Computed properties of PdZnIn4 (P4/mmm)

The starting structure is a guess, made by putting other elements into another crystal's structure, and relaxing or resizing it with learned potentials.

Method
The geometry is from r2SCAN (our DFT code, 500 eV cutoff) under symmetry constraints. Values from PBEsol (our DFT code) follow a separate relaxation.

Computing times, on virtual CPUs of a shared AMD EPYC server
Method | k-points | One run
r2SCAN (our DFT code) | 8×8×5 | 45 s on 1 CPU
PBEsol (our DFT code) | 8×8×5 | 30 s on 1 CPU
rSCAN (GPAW) | 8×8×5 | not given
HSE06 (our DFT code) | 7×7×4 | 46 s on 4 CPUs
One run is the wall time to compute the 6-atom cell from scratch, at fixed geometry with those k-points, plus any analysis of its bands, orbitals and charges, which differs between methods.

The plasma energy is the unscreened one, from the bands' slopes on the Fermi surface, which was sampled on a fine grid of its own, and not on the k-mesh. It is not the plasmon's energy, which is shifted by transitions between bands. Among metals that have been measured, Drude fits to optical data mostly come within 10% of such values for simple and noble metals. They are up to about 40% lower for transition metals and their compounds, and lower still for strongly correlated ones. The mean over directions is a root mean square. The resistivity is only the part that phonons cause in a perfect, ordered crystal, by the Boltzmann equation with harmonic phonons and no thermal expansion. In tests, half of 74 compounds measured 1.1 to 2 times r2SCAN's value, or 1.2 to 2.1 times PBEsol's, in part from their defects. A quarter measured more, carbides often several times as much, and a few about a third less than was computed. The mean over directions is the inverse of the mean conductivity, and is near a polycrystal's value.

Structure
{"space_group": "P4/mmm (No. 123)", "abc_angstrom": [4.538, 4.538, 6.511], "angles": [90, 90, 90], "sites": [["Zn", "1d", 0.5, 0.5, 0.5], ["Pd", "1a", 0, 0, 0], ["In", "4i", 0, 0.5, 0.2447]]}

Properties
Formation energy (eV/atom): r2SCAN gives −0.260, PBEsol gives −0.199
Volume per atom (Å³): r2SCAN gives 22.35, PBEsol gives 21.94
Resistivity from phonons at 300 K (mean over directions), in μΩ cm: r2SCAN gives 8.34, PBEsol gives 7.96
Drude plasma energy (mean over directions), in eV: r2SCAN gives 7.26, PBEsol gives 7.17

It has no band gap in r2SCAN. It has none in HSE06 either.

Stability
At 0 K, r2SCAN finds no imaginary vibration in a supercell of 108 atoms.